Relaxed structures from a DFT study of gaseous RhH(CO)3; name: tricarbonylhydridorhodium

They can include metastable forms and fragments. An ion may have rearranged or come apart. Learned potentials proposed many of the starting structures.

The neutral form of RhH(CO)3 (3 C, 1 H, 3 O and 1 Rh atoms, singlet), relaxed in ωB97X-D3(BJ):
8
pbc="F F F"
Rh -0.186 0.048 -0.108
H -1.548 0.371 -0.901
C 1.463 -0.344 0.852
O 2.422 -0.573 1.411
C 0.538 0.211 -1.883
O 0.901 0.317 -2.949
C -1.41 -0.005 1.374
O -2.18 -0.024 2.203

The cation of RhH(CO)3 (3 C, 1 H, 3 O and 1 Rh atoms, charge +1, doublet), relaxed in ωB97X-D3(BJ):
8
pbc="F F F"
Rh -0.242 0.057 -0.141
H -1.559 0.364 -0.909
C 1.558 -0.357 0.908
O 2.505 -0.572 1.461
C 0.536 0.215 -1.969
O 0.918 0.313 -3.015
C -1.486 0.001 1.415
O -2.229 -0.02 2.25

The anion of RhH(CO)3 (3 C, 1 H, 3 O and 1 Rh atoms, charge -1, doublet), relaxed in ωB97X-D3(BJ):
8
pbc="F F F"
Rh -0.082 0.058 -0.211
H 0.452 -0.34 1.227
C 0.629 1.817 -0.001
O 1.101 2.846 0.235
C 0.993 -1.308 -0.999
O 1.683 -2.161 -1.364
C -1.87 -0.326 0.336
O -2.907 -0.587 0.776
